Relaxed surfaces of Sc3ZrN3 (I-43m)

Miller indices refer to the conventional cell with roughly a = 9.1 Å. A slab's termination, or an adsorbate's site, needn't be the most stable one. Unless it was free, the lattice is the bulk crystal's, which may come from another functional.

A (100) slab (24 N, 24 Sc and 8 Zr atoms), relaxed in r2SCAN:
56
Lattice="9.0761 0 0 0 9.0761 0 0 0 22.0047" pbc="T T F"
Sc 7.999 1.078 7.545
Sc 1.078 7.999 7.545
N 1.146 1.146 7.568
N 5.689 1.163 7.616
N 7.913 3.387 7.616
N 1.163 5.689 7.616
N 3.387 7.913 7.616
N 7.93 7.93 7.568
Sc 3.359 1.01 7.677
Zr 5.802 3.274 7.705
Sc 1.01 3.359 7.677
Sc 8.066 5.718 7.677
Zr 3.274 5.802 7.705
Sc 5.718 8.066 7.677
Zr 1.142 1.142 9.837
N 3.387 1.123 9.831
N 1.123 3.387 9.831
N 5.691 3.385 9.815
N 3.385 5.691 9.815
N 7.953 5.689 9.831
Zr 7.935 7.935 9.837
N 5.689 7.953 9.831
Sc 5.583 1.124 9.901
Sc 7.953 3.493 9.901
Sc 1.124 5.583 9.901
Sc 3.493 7.953 9.901
Sc 3.389 3.389 9.955
Sc 5.687 5.687 9.955
Sc 5.687 3.389 12.049
Sc 3.389 5.687 12.049
Sc 3.493 1.124 12.104
Sc 1.124 3.493 12.104
Sc 7.953 5.583 12.104
Sc 5.583 7.953 12.104
N 5.689 1.123 12.174
Zr 7.935 1.142 12.168
N 3.385 3.385 12.189
N 7.953 3.387 12.174
N 1.123 5.689 12.174
N 5.691 5.691 12.189
Zr 1.142 7.935 12.168
N 3.387 7.953 12.174
Sc 5.718 1.01 14.328
Zr 3.274 3.274 14.3
Sc 8.066 3.359 14.328
Sc 1.01 5.718 14.328
Zr 5.802 5.802 14.3
Sc 3.359 8.066 14.328
N 7.93 1.146 14.437
N 3.387 1.163 14.389
N 1.163 3.387 14.389
N 7.913 5.689 14.389
N 1.146 7.93 14.437
N 5.689 7.913 14.389
Sc 1.078 1.078 14.46
Sc 7.999 7.999 14.46

A (100) slab with O added as an adsorbate (24 N, 1 O, 24 Sc and 8 Zr atoms), relaxed in r2SCAN with the first 28 atoms held:
57
Lattice="9.0761 0 0 0 9.0761 0 0 0 22.0047" pbc="T T F"
N 1.146 1.146 6.318
Sc 7.999 1.078 6.295
N 7.93 7.93 6.318
Sc 1.078 7.999 6.295
Sc 3.359 1.01 6.427
N 5.689 1.163 6.366
Sc 1.01 3.359 6.427
N 7.913 3.387 6.366
N 1.163 5.689 6.366
Sc 8.066 5.718 6.427
N 3.387 7.913 6.366
Sc 5.718 8.066 6.427
Zr 5.802 3.274 6.455
Zr 3.274 5.802 6.455
Zr 1.142 1.142 8.587
N 3.387 1.123 8.581
N 1.123 3.387 8.581
N 5.691 3.385 8.565
N 3.385 5.691 8.565
N 7.953 5.689 8.581
Zr 7.935 7.935 8.587
N 5.689 7.953 8.581
Sc 5.583 1.124 8.651
Sc 3.389 3.389 8.705
Sc 7.953 3.493 8.651
Sc 1.124 5.583 8.651
Sc 5.687 5.687 8.705
Sc 3.493 7.953 8.651
Sc 5.701 3.376 10.783
Sc 1.122 3.482 10.849
Sc 3.39 5.686 10.827
Sc 5.594 7.955 10.849
Sc 3.492 1.119 10.862
N 5.689 1.122 10.929
Zr 7.927 1.15 10.929
N 3.393 3.392 10.936
N 7.954 3.387 10.929
Sc 7.957 5.584 10.862
N 1.129 5.682 10.916
N 5.684 5.684 10.936
Zr 1.132 7.944 10.904
N 3.394 7.947 10.916
Zr 3.285 3.32 13.03
Sc 1.098 5.711 13.044
Zr 5.756 5.791 13.03
Sc 3.365 7.978 13.044
Sc 5.692 1.001 13.092
N 3.386 1.181 13.145
N 1.163 3.399 13.137
Sc 8.075 3.384 13.092
O 3.386 5.69 13.103
N 7.896 5.691 13.145
N 5.677 7.913 13.137
Sc 1.111 1.074 13.22
N 7.933 1.144 13.176
N 1.142 7.934 13.171
Sc 8.002 7.965 13.22

A (100) slab (24 N, 24 Sc and 8 Zr atoms), relaxed in RPBE:
56
Lattice="9.17 0 0 0 9.17 0 0 0 22.0821" pbc="T T F"
Sc 8.08 1.09 7.556
N 1.153 1.153 7.575
N 5.749 1.179 7.603
N 7.991 3.421 7.603
N 1.179 5.749 7.603
N 3.421 7.991 7.603
N 8.017 8.017 7.575
Sc 1.09 8.08 7.556
Sc 3.392 1.016 7.688
Zr 5.871 3.299 7.718
Sc 1.016 3.392 7.688
Sc 8.154 5.778 7.688
Zr 3.299 5.871 7.718
Sc 5.778 8.154 7.688
N 5.75 3.42 9.835
N 3.42 5.75 9.835
N 3.416 1.132 9.862
Sc 5.638 1.135 9.927
Zr 1.163 1.163 9.857
N 1.132 3.416 9.862
Sc 8.035 3.532 9.927
Sc 1.135 5.638 9.927
N 8.038 5.754 9.862
Sc 3.532 8.035 9.927
N 5.754 8.038 9.862
Zr 8.007 8.007 9.857
Sc 3.42 3.42 9.985
Sc 5.75 5.75 9.985
Sc 5.75 3.42 12.097
Sc 3.42 5.75 12.097
Sc 3.532 1.135 12.155
N 5.754 1.132 12.22
Zr 8.007 1.163 12.225
N 3.42 3.42 12.247
N 8.038 3.416 12.22
Sc 1.135 3.532 12.155
Sc 8.035 5.638 12.155
N 5.75 5.75 12.247
N 1.132 5.754 12.22
Zr 1.163 8.007 12.225
N 3.416 8.038 12.22
Sc 5.638 8.035 12.155
Sc 5.778 1.016 14.394
Zr 3.299 3.299 14.364
Sc 8.154 3.392 14.394
Sc 1.016 5.778 14.394
Zr 5.871 5.871 14.364
Sc 3.392 8.154 14.394
Sc 1.09 1.09 14.526
N 3.421 1.179 14.479
N 8.017 1.153 14.507
N 1.179 3.421 14.479
N 7.991 5.749 14.479
N 1.153 8.017 14.507
N 5.749 7.991 14.479
Sc 8.08 8.08 14.526

A (100) slab with N added as an adsorbate (25 N, 24 Sc and 8 Zr atoms), relaxed in RPBE with the first 28 atoms held:
57
Lattice="9.17 0 0 0 9.17 0 0 0 22.0821" pbc="T T F"
Sc 8.08 1.09 6.306
N 1.153 1.153 6.325
N 8.017 8.017 6.325
Sc 1.09 8.08 6.306
Sc 3.392 1.016 6.438
N 5.749 1.179 6.353
Sc 1.016 3.392 6.438
N 7.991 3.421 6.353
N 1.179 5.749 6.353
Sc 8.154 5.778 6.438
N 3.421 7.991 6.353
Sc 5.778 8.154 6.438
Zr 5.871 3.299 6.468
Zr 3.299 5.871 6.468
N 3.416 1.132 8.612
Zr 1.163 1.163 8.607
N 1.132 3.416 8.612
N 5.75 3.42 8.585
N 3.42 5.75 8.585
N 8.038 5.754 8.612
N 5.754 8.038 8.612
Zr 8.007 8.007 8.607
Sc 5.638 1.135 8.677
Sc 3.42 3.42 8.735
Sc 8.035 3.532 8.677
Sc 1.135 5.638 8.677
Sc 5.75 5.75 8.735
Sc 3.532 8.035 8.677
Sc 5.753 3.417 10.838
Sc 3.53 1.133 10.933
Sc 1.136 3.522 10.9
Sc 8.037 5.64 10.933
Sc 3.429 5.741 10.894
Sc 5.649 8.034 10.9
N 5.756 1.136 10.98
Zr 7.99 1.18 11.004
N 3.422 3.42 10.977
N 8.034 3.414 10.98
N 1.134 5.75 10.958
N 5.75 5.748 10.977
Zr 1.173 7.997 10.971
N 3.42 8.036 10.958
Zr 3.321 3.423 13.094
Sc 1.155 5.757 13.127
Zr 5.747 5.849 13.094
Sc 3.413 8.015 13.127
Sc 5.731 1.007 13.165
N 8.027 1.143 13.218
N 3.433 1.192 13.244
N 1.176 3.423 13.207
Sc 8.163 3.439 13.165
N 3.468 5.702 13.228
N 7.979 5.737 13.244
N 1.136 8.034 13.199
N 5.747 7.994 13.207
Sc 1.164 1.099 13.299
Sc 8.071 8.006 13.299

A (100) slab with H added as an adsorbate (1 H, 24 N, 24 Sc and 8 Zr atoms), relaxed in RPBE with the first 28 atoms held:
57
Lattice="9.17 0 0 0 9.17 0 0 0 22.0821" pbc="T T F"
Sc 8.08 1.09 6.306
N 1.153 1.153 6.325
N 8.017 8.017 6.325
Sc 1.09 8.08 6.306
Sc 3.392 1.016 6.438
N 5.749 1.179 6.353
Sc 1.016 3.392 6.438
N 7.991 3.421 6.353
N 1.179 5.749 6.353
Sc 8.154 5.778 6.438
N 3.421 7.991 6.353
Sc 5.778 8.154 6.438
Zr 5.871 3.299 6.468
Zr 3.299 5.871 6.468
N 3.416 1.132 8.612
Zr 1.163 1.163 8.607
N 1.132 3.416 8.612
N 5.75 3.42 8.585
N 3.42 5.75 8.585
N 8.038 5.754 8.612
N 5.754 8.038 8.612
Zr 8.007 8.007 8.607
Sc 5.638 1.135 8.677
Sc 3.42 3.42 8.735
Sc 8.035 3.532 8.677
Sc 1.135 5.638 8.677
Sc 5.75 5.75 8.735
Sc 3.532 8.035 8.677
Sc 5.744 3.426 10.822
Sc 3.424 5.745 10.843
Sc 3.533 1.141 10.907
Sc 1.141 3.53 10.905
Sc 8.029 5.637 10.907
Sc 5.639 8.029 10.905
N 5.749 1.133 10.965
Zr 8.001 1.169 10.969
N 3.429 3.423 10.988
N 8.036 3.42 10.966
N 5.746 5.741 10.988
N 1.133 5.756 10.973
Zr 1.165 8.004 10.972
N 3.413 8.036 10.973
Sc 5.772 0.993 13.132
Zr 3.286 3.312 13.119
H 5.727 3.443 13.079
Sc 8.175 3.397 13.132
Sc 1.008 5.785 13.149
Zr 5.856 5.883 13.119
Sc 3.384 8.16 13.149
N 3.44 1.183 13.244
N 1.183 3.414 13.227
N 7.985 5.729 13.244
N 5.754 7.987 13.227
Sc 1.089 1.095 13.273
N 8.006 1.162 13.263
N 1.152 8.017 13.254
Sc 8.074 8.08 13.273

A (100) slab with OH added as an adsorbate (1 H, 24 N, 1 O, 24 Sc and 8 Zr atoms), relaxed in RPBE with the first 28 atoms held:
58
Lattice="9.17 0 0 0 9.17 0 0 0 22.0821" pbc="T T F"
Sc 8.08 1.09 6.306
N 1.153 1.153 6.325
N 8.017 8.017 6.325
Sc 1.09 8.08 6.306
Sc 3.392 1.016 6.438
N 5.749 1.179 6.353
Sc 1.016 3.392 6.438
N 7.991 3.421 6.353
N 1.179 5.749 6.353
Sc 8.154 5.778 6.438
N 3.421 7.991 6.353
Sc 5.778 8.154 6.438
Zr 5.871 3.299 6.468
Zr 3.299 5.871 6.468
N 3.416 1.132 8.612
Zr 1.163 1.163 8.607
N 1.132 3.416 8.612
N 5.75 3.42 8.585
N 3.42 5.75 8.585
N 8.038 5.754 8.612
N 5.754 8.038 8.612
Zr 8.007 8.007 8.607
Sc 5.638 1.135 8.677
Sc 3.42 3.42 8.735
Sc 8.035 3.532 8.677
Sc 1.135 5.638 8.677
Sc 5.75 5.75 8.735
Sc 3.532 8.035 8.677
Sc 3.54 1.159 10.917
Sc 5.739 3.431 10.855
Sc 1.159 3.54 10.918
Sc 8.011 5.63 10.917
Sc 3.429 5.741 10.853
Sc 5.63 8.011 10.918
N 5.758 1.122 10.956
Zr 8.009 1.161 10.973
N 3.428 3.429 10.99
N 8.048 3.412 10.956
N 5.741 5.742 10.99
N 1.123 5.76 10.958
Zr 1.159 8.011 10.97
N 3.41 8.047 10.958
Sc 5.781 1.002 13.12
Sc 8.168 3.389 13.12
Sc 1 5.785 13.123
Sc 3.385 8.17 13.123
N 3.427 1.202 13.224
N 8.016 1.154 13.246
N 1.203 3.424 13.218
Zr 3.372 3.365 13.191
N 7.968 5.743 13.224
Zr 5.805 5.798 13.191
N 1.145 8.025 13.234
N 5.746 7.967 13.219
Sc 1.109 1.114 13.277
Sc 8.056 8.061 13.277
O 4.623 4.548 14.658
H 4.018 5.152 15.135

A (100) slab with OH added as an adsorbate (1 H, 24 N, 1 O, 24 Sc and 8 Zr atoms), relaxed in RPBE with the first 28 atoms held:
58
Lattice="9.17 0 0 0 9.17 0 0 0 22.0821" pbc="T T F"
Sc 8.08 1.09 6.306
N 1.153 1.153 6.325
N 8.017 8.017 6.325
Sc 1.09 8.08 6.306
Sc 3.392 1.016 6.438
N 5.749 1.179 6.353
Sc 1.016 3.392 6.438
N 7.991 3.421 6.353
N 1.179 5.749 6.353
Sc 8.154 5.778 6.438
N 3.421 7.991 6.353
Sc 5.778 8.154 6.438
Zr 5.871 3.299 6.468
Zr 3.299 5.871 6.468
N 3.416 1.132 8.612
Zr 1.163 1.163 8.607
N 1.132 3.416 8.612
N 5.75 3.42 8.585
N 3.42 5.75 8.585
N 8.038 5.754 8.612
N 5.754 8.038 8.612
Zr 8.007 8.007 8.607
Sc 5.638 1.135 8.677
Sc 3.42 3.42 8.735
Sc 8.035 3.532 8.677
Sc 1.135 5.638 8.677
Sc 5.75 5.75 8.735
Sc 3.532 8.035 8.677
Sc 3.518 1.133 10.908
Sc 5.738 3.432 10.851
Sc 1.135 3.519 10.908
Sc 3.432 5.738 10.853
Sc 8.037 5.652 10.908
Sc 5.651 8.035 10.908
N 5.749 1.138 10.965
Zr 7.992 1.178 10.987
N 3.412 3.411 11.007
N 8.032 3.421 10.965
N 1.14 5.748 10.966
N 5.759 5.758 11.007
Zr 1.177 7.993 10.979
N 3.422 8.03 10.966
Sc 5.757 1.022 13.137
N 7.936 1.234 13.122
Zr 3.279 3.278 13.124
Sc 8.148 3.413 13.137
Sc 1.025 5.762 13.139
Zr 5.892 5.891 13.124
N 1.22 7.95 13.104
Sc 3.408 8.145 13.139
N 3.403 1.164 13.252
N 1.166 3.403 13.256
N 8.006 5.766 13.251
N 5.767 8.004 13.256
Sc 1.047 1.034 13.53
Sc 8.136 8.122 13.53
O 0.045 9.124 15.188
H 8.637 0.533 15.712

A (100) slab with OH added as an adsorbate (1 H, 24 N, 1 O, 24 Sc and 8 Zr atoms), relaxed in RPBE with the first 28 atoms held:
58
Lattice="9.17 0 0 0 9.17 0 0 0 22.0821" pbc="T T F"
Sc 8.08 1.09 6.306
N 1.153 1.153 6.325
N 8.017 8.017 6.325
Sc 1.09 8.08 6.306
Sc 3.392 1.016 6.438
N 5.749 1.179 6.353
Sc 1.016 3.392 6.438
N 7.991 3.421 6.353
N 1.179 5.749 6.353
Sc 8.154 5.778 6.438
N 3.421 7.991 6.353
Sc 5.778 8.154 6.438
Zr 5.871 3.299 6.468
Zr 3.299 5.871 6.468
N 3.416 1.132 8.612
Zr 1.163 1.163 8.607
N 1.132 3.416 8.612
N 5.75 3.42 8.585
N 3.42 5.75 8.585
N 8.038 5.754 8.612
N 5.754 8.038 8.612
Zr 8.007 8.007 8.607
Sc 5.638 1.135 8.677
Sc 3.42 3.42 8.735
Sc 8.035 3.532 8.677
Sc 1.135 5.638 8.677
Sc 5.75 5.75 8.735
Sc 3.532 8.035 8.677
Sc 3.529 1.177 10.93
Sc 5.713 3.428 10.871
Sc 1.177 3.529 10.93
Sc 8.04 5.628 10.898
Sc 3.428 5.713 10.871
Sc 5.628 8.04 10.898
N 5.747 1.133 10.972
Zr 8.003 1.166 10.969
N 3.428 3.428 10.967
N 8.039 3.407 10.961
N 1.133 5.747 10.972
N 5.754 5.754 10.993
Zr 1.166 8.004 10.969
N 3.407 8.039 10.961
Sc 5.771 1.017 13.136
Sc 8.155 3.387 13.126
Sc 1.017 5.771 13.136
Zr 5.874 5.874 13.092
Sc 3.387 8.155 13.126
N 8.006 1.149 13.24
N 3.397 1.154 13.197
N 1.154 3.397 13.196
N 7.991 5.753 13.218
N 1.149 8.006 13.24
N 5.753 7.991 13.218
Sc 1.09 1.09 13.263
Sc 8.079 8.078 13.272
Zr 3.307 3.308 13.378
O 3.654 3.66 15.323
H 4.082 4.15 16.032

A (100) slab (36 N, 36 Sc and 12 Zr atoms), relaxed in r2SCAN:
84
Lattice="9.0761 0 0 0 9.0761 0 0 0 26.5428" pbc="T T F"
N 1.144 1.144 7.578
Sc 8.001 1.076 7.552
N 5.687 1.166 7.612
N 7.91 3.39 7.612
N 1.166 5.687 7.612
N 3.39 7.91 7.612
N 7.933 7.933 7.578
Sc 1.076 8.001 7.552
Sc 3.346 1.007 7.675
Sc 1.007 3.346 7.675
Zr 5.804 3.272 7.683
Sc 8.069 5.73 7.675
Zr 3.272 5.804 7.683
Sc 5.73 8.069 7.675
N 3.383 1.118 9.835
N 1.118 3.383 9.835
N 5.691 3.385 9.796
N 3.385 5.691 9.796
N 7.958 5.693 9.835
N 5.693 7.958 9.835
Zr 1.134 1.134 9.867
Sc 5.58 1.12 9.891
Sc 3.382 3.382 9.938
Sc 7.956 3.496 9.891
Sc 1.12 5.58 9.891
Sc 5.694 5.694 9.938
Zr 7.942 7.942 9.867
Sc 3.496 7.956 9.891
Sc 5.671 3.405 12.018
Sc 3.405 5.671 12.018
Sc 3.497 1.135 12.133
N 5.689 1.146 12.144
N 3.398 3.398 12.131
N 7.93 3.387 12.144
Sc 1.135 3.497 12.133
Sc 7.941 5.579 12.133
N 1.146 5.689 12.144
N 5.678 5.678 12.131
N 3.387 7.93 12.144
Sc 5.579 7.941 12.133
Zr 7.881 1.195 12.234
Zr 1.195 7.881 12.234
Zr 3.343 3.343 14.308
Zr 5.733 5.733 14.308
Sc 5.673 1.041 14.41
N 7.936 1.14 14.412
N 3.392 1.151 14.399
N 1.151 3.392 14.399
Sc 8.035 3.403 14.41
Sc 1.041 5.673 14.41
N 7.925 5.684 14.399
N 1.14 7.936 14.412
N 5.684 7.925 14.399
Sc 3.403 8.035 14.41
Sc 1.133 1.133 14.525
Sc 7.943 7.943 14.525
Sc 7.92 1.156 16.605
Sc 1.156 7.92 16.605
Sc 3.418 1.042 16.652
N 1.153 1.153 16.747
N 5.656 1.155 16.707
Sc 1.042 3.418 16.652
Zr 5.672 3.404 16.676
N 7.921 3.42 16.707
N 1.155 5.656 16.707
Zr 3.404 5.672 16.676
Sc 8.034 5.658 16.652
N 3.42 7.921 16.707
N 7.923 7.923 16.747
Sc 5.658 8.034 16.652
N 3.372 1.148 18.931
Sc 5.545 1.192 18.868
Zr 1.266 1.266 18.86
N 1.148 3.372 18.931
Sc 7.884 3.531 18.868
Sc 1.192 5.545 18.868
N 7.928 5.704 18.931
Zr 7.81 7.81 18.86
Sc 3.531 7.884 18.868
N 5.704 7.928 18.931
N 5.682 3.394 18.965
Sc 3.463 3.463 18.991
Sc 5.614 5.614 18.991
N 3.394 5.682 18.965

A (100) slab (36 N, 36 Sc and 12 Zr atoms), relaxed in r2SCAN:
84
Lattice="9.0761 0 0 0 9.0761 0 0 0 26.4578" pbc="T T F"
Sc 5.706 1.02 7.611
N 7.93 1.146 7.608
N 3.401 1.172 7.565
Zr 3.296 3.296 7.567
N 1.172 3.401 7.565
Sc 8.056 3.37 7.611
Sc 1.02 5.706 7.611
N 7.905 5.675 7.565
Zr 5.78 5.78 7.567
N 1.146 7.93 7.608
N 5.675 7.905 7.565
Sc 3.37 8.056 7.611
Sc 1.105 1.105 7.677
Sc 7.971 7.971 7.677
Sc 3.389 1.046 9.85
N 1.138 1.138 9.836
N 5.674 1.149 9.808
Sc 7.95 1.126 9.764
Sc 1.046 3.389 9.85
N 7.927 3.402 9.808
N 1.149 5.674 9.808
Sc 8.03 5.687 9.85
N 3.402 7.927 9.808
N 7.938 7.938 9.836
Sc 1.126 7.95 9.764
Sc 5.687 8.03 9.85
Zr 5.738 3.338 9.874
Zr 3.338 5.738 9.874
N 3.39 1.139 12.088
Sc 5.575 1.134 12.097
Zr 1.178 1.178 12.07
N 1.139 3.39 12.088
N 5.672 3.404 12.064
Sc 7.942 3.501 12.097
Sc 1.134 5.575 12.097
N 3.404 5.672 12.064
N 7.937 5.686 12.088
Sc 3.501 7.942 12.097
N 5.686 7.937 12.088
Zr 7.899 7.899 12.07
Sc 3.395 3.395 12.207
Sc 5.681 5.681 12.207
Sc 5.681 3.395 14.25
Sc 3.395 5.681 14.25
Sc 3.501 1.134 14.361
N 5.686 1.139 14.37
Zr 7.899 1.178 14.387
N 3.404 3.404 14.393
N 7.937 3.39 14.37
Sc 1.134 3.501 14.361
Sc 7.942 5.575 14.361
N 1.139 5.686 14.37
N 5.672 5.672 14.393
Zr 1.178 7.899 14.387
N 3.39 7.937 14.37
Sc 5.575 7.942 14.361
Sc 5.687 1.046 16.608
N 3.402 1.149 16.65
N 7.938 1.138 16.622
Zr 3.338 3.338 16.584
N 1.149 3.402 16.65
Sc 8.03 3.389 16.608
Sc 1.046 5.687 16.608
Zr 5.738 5.738 16.584
N 7.927 5.674 16.65
N 1.138 7.938 16.622
N 5.674 7.927 16.65
Sc 3.389 8.03 16.608
Sc 1.126 1.126 16.694
Sc 7.95 7.95 16.694
Sc 3.37 1.02 18.847
N 1.146 1.146 18.849
Sc 7.971 1.105 18.781
Sc 1.02 3.37 18.847
Sc 8.056 5.706 18.847
N 7.93 7.93 18.849
Sc 1.105 7.971 18.781
Sc 5.706 8.056 18.847
N 5.675 1.172 18.892
Zr 5.78 3.296 18.891
N 7.905 3.401 18.892
N 1.172 5.675 18.892
Zr 3.296 5.78 18.891
N 3.401 7.905 18.892

A (310) slab (48 N, 48 Sc and 16 Zr atoms), relaxed in r2SCAN:
112
Lattice="9.0761 0 0 -4.5381 14.3506 0 0 0 26.4741" pbc="T T F"
Zr 1.319 0.989 7.637
N 3.374 0.995 7.631
Sc 5.501 0.96 7.594
N 5.671 2.903 8.23
Zr -1.322 10.233 8.194
Sc 3.57 10.249 8.241
N 1.162 2.897 8.284
Sc 3.46 3.05 8.269
N 5.697 10.24 8.271
Sc 7.891 2.989 8.371
N -1.14 12.113 8.931
Sc 1.175 4.93 9.032
N -1.132 5.045 8.981
Sc 5.643 4.991 8.957
N 3.386 5.072 8.976
N 3.4 12.14 8.985
Sc 1.159 12.206 9.018
Sc -3.425 12.198 9.079
N 1.155 0.059 9.52
N 1.119 14.343 9.505
Sc -1.107 14.228 9.568
Zr -1.241 7.011 9.698
Sc 3.526 7.056 9.729
N 5.713 7.073 9.723
Sc 3.367 14.312 9.654
N 3.387 9.282 10.193
Zr 1.2 9.309 10.349
Sc 5.583 9.293 10.312
Sc 1.032 2.172 10.437
Zr 5.685 2.17 10.424
N 7.926 2.174 10.367
N 1.136 11.457 11.047
Sc 3.401 11.514 11.024
Sc -1.043 4.28 11.144
N 1.156 4.296 11.103
Zr 3.386 4.309 11.143
N -3.408 11.496 11.094
Sc -1.144 11.569 11.126
Sc 1.135 13.551 11.75
Sc -3.407 13.678 11.701
N 3.421 6.44 11.805
N -1.146 6.453 11.784
N -1.148 13.647 11.796
N 3.393 13.641 11.792
Sc 1.152 6.415 11.914
Sc 5.668 6.534 11.874
N 1.147 1.418 12.541
Sc 8.028 1.43 12.512
Sc 3.4 8.516 12.462
N 1.136 8.623 12.457
N 5.685 8.628 12.488
Zr 3.345 1.328 12.571
Sc -1.128 8.575 12.602
Zr -3.351 10.725 13.12
N -1.141 10.747 13.191
Sc 1.037 10.75 13.178
Sc 1.037 3.601 13.296
N 7.935 3.604 13.283
Zr 5.725 3.626 13.354
Sc -1.128 5.776 13.872
N 1.147 12.932 13.933
Zr 3.345 13.023 13.903
N 1.136 5.727 14.017
N 5.685 5.722 13.986
Sc 3.4 5.834 14.012
Sc -1.048 12.921 13.962
Sc 5.668 7.816 14.6
Sc 1.152 7.936 14.56
N 3.393 0.709 14.682
N 7.928 0.704 14.678
Sc 1.135 0.8 14.724
N -1.146 7.898 14.69
N 3.421 7.911 14.669
Sc 5.669 0.672 14.773
Sc 7.932 2.782 15.348
Zr 3.386 10.042 15.331
Sc -1.043 10.07 15.33
N 1.136 2.894 15.427
N 5.668 2.855 15.38
N 1.156 10.054 15.371
Sc 3.401 2.837 15.45
Zr -3.391 12.18 16.05
Sc 1.032 12.179 16.037
Zr 1.2 5.042 16.125
N -1.15 12.177 16.107
Sc 5.583 5.058 16.162
N 3.387 5.069 16.281
Sc 3.526 7.294 16.745
Sc 3.367 0.039 16.82
Zr -1.241 7.339 16.776
N 5.713 7.278 16.751
Sc 7.969 0.123 16.906
N 1.119 0.008 16.969
N 1.155 14.292 16.954
Sc 5.651 2.152 17.395
Sc 1.175 9.42 17.442
Sc 1.159 2.144 17.456
N 3.4 2.21 17.489
N 7.937 2.237 17.543
N -1.132 9.305 17.493
N 3.386 9.278 17.498
Sc 5.643 9.36 17.517
Sc -1.185 11.361 18.103
Sc 3.57 4.101 18.234
N 5.697 4.111 18.203
Sc 3.46 11.301 18.205
N -3.405 11.448 18.244
N 1.162 11.453 18.19
Zr 7.754 4.118 18.28
Zr 1.319 13.362 18.837
N 3.374 13.355 18.844
Sc -3.576 13.39 18.88
